Relaxed point defects in HgCd2Se3 (Cc)

Each is one defect in a periodic cell, named by the atoms that it adds and removes. Nearby atoms may have rearranged, and its site needn't be the most stable one. Unless it was free, the lattice is the bulk crystal's, which may come from another functional.

N in place of one Se atom (Cd32Hg16NSe47, charge -1), relaxed in r2SCAN+rVV10:
96
Lattice="7.4884 -12.9701 -0.0022 7.4884 12.9701 -0.0022 -5.0041 0 14.1297" pbc="T T T"
Cd 7.451 -7.587 0.038
Hg 11.205 -5.475 0.004
Hg 3.707 -5.306 0.013
Cd 11.279 -1.069 0.001
Hg 7.493 1.092 0.04
Cd 7.463 9.755 0.029
Cd 3.556 -0.723 0.146
Hg 0.612 1.098 0.242
Cd 3.578 2.886 0.157
Se 9.98 -7.685 0.835
Se 6.156 -1.082 0.825
Se 13.793 -0.974 0.807
Se 9.985 5.405 0.839
Se 6.302 -9.818 0.853
Se 6.24 -5.392 0.889
Se 9.988 -3.231 0.871
Se 2.483 -3.109 0.877
Se 10.009 1.089 0.889
Se 6.161 3.248 0.877
Se 6.244 7.566 0.889
N 2.65 1.084 0.954
Cd 2.521 1.073 3.124
Hg 6.274 11.863 3.442
Cd 6.254 -9.719 3.481
Cd 6.224 -5.403 3.532
Cd 9.994 -3.252 3.512
Cd 2.481 -3.223 3.516
Hg 6.265 -1.056 3.472
Cd 10.002 1.07 3.533
Cd 6.25 3.228 3.517
Hg 2.451 5.364 3.491
Hg 9.99 5.406 3.496
Cd 6.219 7.547 3.532
Se 4.935 1.087 4.345
Se 5.006 -7.581 4.427
Se 8.728 -5.406 4.402
Se 4.981 -3.247 4.407
Se 8.752 -1.093 4.425
Se 1.292 -1.011 4.352
Se 12.49 1.085 4.385
Se 1.262 3.139 4.352
Se 8.731 3.223 4.42
Se 4.981 5.39 4.413
Se 8.724 7.585 4.4
Se 4.991 9.722 4.422
Hg 4.981 -11.889 7.037
Cd 4.991 -3.248 7.041
Cd 1.25 -1.045 6.989
Hg 4.989 1.08 6.996
Cd 1.266 3.222 6.991
Cd 4.983 5.417 7.047
Cd 4.991 -7.576 7.072
Hg 1.229 -5.368 7.073
Hg 8.72 -5.43 7.069
Cd 8.728 -1.076 7.068
Cd 8.728 3.241 7.064
Cd 5.004 9.736 7.064
Se 3.73 -1.094 7.922
Se 0.005 1.09 7.948
Se 3.736 3.259 7.94
Se 7.474 5.406 7.942
Se 3.722 -9.719 7.978
Se 7.482 -7.621 7.957
Se 3.752 -5.408 7.951
Se -0.004 -3.173 7.976
Se 7.472 -3.237 7.955
Se 11.217 -1.093 7.961
Se 7.486 1.082 7.972
Se 3.75 7.577 7.956
Cd 3.727 -9.79 10.622
Cd 3.727 -5.422 10.595
Cd 7.512 -3.261 10.6
Cd -0.029 -3.179 10.637
Hg 3.743 -1.065 10.589
Cd -0.031 1.074 10.587
Cd 7.516 1.065 10.626
Cd 3.738 3.231 10.583
Hg -0.045 5.317 10.648
Hg 7.508 5.414 10.618
Cd 3.718 7.577 10.602
Hg 3.74 11.979 10.633
Se 2.516 -7.582 11.507
Se 6.226 -5.413 11.461
Se 2.478 -3.259 11.479
Se 6.249 -1.103 11.486
Se 2.473 1.094 11.479
Se 6.224 3.224 11.477
Se 2.495 5.395 11.481
Se 6.221 7.598 11.466
Se 2.494 9.732 11.501
Se -1.26 -1.042 11.596
Se 9.957 1.1 11.637
Se -1.299 3.172 11.594
Cd 2.477 -3.218 14.12
Cd 6.29 3.241 14.123
Cd 2.456 5.378 14.125
